Relaxed surfaces of ScUO4 (P4/mmm)

Miller indices refer to the conventional cell with roughly a = 3.7 Å, c = 5.2 Å. A slab's termination, or an adsorbate's site, needn't be the most stable one. Unless it was free, the lattice is the bulk crystal's, which may come from another functional.

A (101) slab (16 O, 4 Sc and 4 U atoms, net moment 4 μB), relaxed in r2SCAN:
24
Lattice="3.6858 0 0 0 6.3296 0 0 0 25.914" pbc="T T F"
O 0 0.135 7.553
O 1.843 3.015 7.737
U 1.843 1.008 8.388
Sc 0 4.022 8.592
O 1.843 5.232 9.148
O 0 2.028 9.297
O 1.843 0.965 10.747
O 0 4.159 10.673
Sc 0 1.987 11.455
U 1.843 5.211 11.464
O 1.843 3.1 12.193
O 0 6.236 12.228
O 0 2.021 13.686
O 1.843 5.157 13.721
U 1.843 3.046 14.45
Sc 0 6.27 14.459
O 1.843 0.962 15.167
O 0 4.098 15.241
O 0 6.229 16.617
O 1.843 3.026 16.766
Sc 0 4.236 17.322
U 1.843 0.919 17.526
O 1.843 5.243 18.177
O 0 1.793 18.361

A (100) slab (24 O, 6 Sc and 6 U atoms, net moment 6 μB), relaxed in r2SCAN:
36
Lattice="3.6858 0 0 0 10.2915 0 0 0 26.4774" pbc="T T F"
O 1.843 3.855 7.901
O 1.843 6.437 7.901
Sc 0 5.146 8.221
O 0 1.373 9.251
O 0 8.919 9.251
U 1.843 2.561 9.508
U 1.843 7.731 9.508
O 0 3.889 9.809
O 0 6.402 9.809
Sc 0 0 11.075
O 1.843 1.261 11.151
O 1.843 9.031 11.151
O 1.843 3.872 11.596
O 1.843 6.42 11.596
Sc 0 5.146 11.671
O 0 1.285 12.991
O 0 9.006 12.991
U 1.843 2.573 13.239
U 1.843 7.719 13.239
O 0 3.86 13.486
O 0 6.431 13.486
Sc 0 0 14.806
O 1.843 1.274 14.881
O 1.843 9.018 14.881
O 1.843 3.885 15.326
O 1.843 6.406 15.326
Sc 0 5.146 15.402
O 0 1.257 16.668
O 0 9.035 16.668
U 1.843 2.585 16.97
U 1.843 7.706 16.97
O 0 3.773 17.227
O 0 6.518 17.227
Sc 0 0 18.256
O 1.843 1.291 18.576
O 1.843 9.001 18.576
